Computed properties of Li2WF6 (P312)

Li2WF6 was derived from Li2WF6 (P-31m; itself a constructed crystal) by rearranging the Li and W atoms into a pattern of space group P312.

Structure relaxed by r2SCAN in the program VASP. Also run on that structure: PBEsol+SOC (VASP) and RPA@r2SCAN (VASP). Relaxed separately: PBEsol (VASP).

Computing times, on virtual CPUs of a shared Intel Xeon server
Method | k-points | One run
r2SCAN (VASP) | 7×7×7 | 3.2 min on 2 CPUs
PBEsol (VASP) | 7×7×7 | 1.8 min on 1 CPU
PBEsol+SOC (VASP) | 7×7×7 | 5.5 min on 4 CPUs
SCAN (VASP) | 7×7×7 | 7 min on 1 CPU
MS-B86bl (VASP) | 7×7×7 | 3.8 min on 2 CPUs
RPA@r2SCAN (VASP) | n/a | 52 min on 16 CPUs
One run is the wall time to compute the 9-atom cell from scratch, at fixed geometry with those k-points, plus any analysis of its bands, orbitals and charges, which differs between methods. The RPA's time for a cell covers about twenty starts of its program, on the primitive cell and several k-meshes, which count as one run.

The RPA's numerical error is about 5 meV per atom in a crystal with a clear gap and 15 in one without, or at times three times that, so it doesn't resolve smaller differences. The density of states is a broadened average over interpolated bands, and can be 20% or more from the value at the Fermi level itself.

The crystal is trigonal (P312). Its primitive cell in extended XYZ format, in Å:
9
Lattice="5.2346 0 0 -2.6173 4.5333 0 0 0 4.101" pbc="T T T"
Li 0 3.022 0
Li 0 0 2.05
W 2.617 1.511 0
F 1.757 0.01 0.961
F 3.477 0.01 3.14
F 4.347 1.517 0.961
F 3.487 3.006 3.14
F 1.747 3.006 0.961
F 0.887 1.517 3.14

Formation energy (eV/atom): r2SCAN gives −2.734, PBEsol gives −2.523, RPA@r2SCAN gives −2.665
Volume per atom (Å³): r2SCAN gives 10.81, PBEsol gives 11.09
Density of states at E_F (states/eV per atom): r2SCAN gives 1.41, PBEsol gives 1.60, PBEsol+SOC gives 0.99

It has no band gap in r2SCAN, and the states at the Fermi level are mainly W d. MS-B86bl in the program VASP disagrees on the volume per atom, giving 12.13 Å³. The machine-learned potential MACE-MPA-0 disagrees on the volume per atom, giving 12.00 Å³. The hybrid HSE06 in the program VASP has no result, as it failed a test of convergence.

At 0 K, the machine-learned potential MACE-MPA-0 finds no imaginary vibration in a supercell of 72 atoms.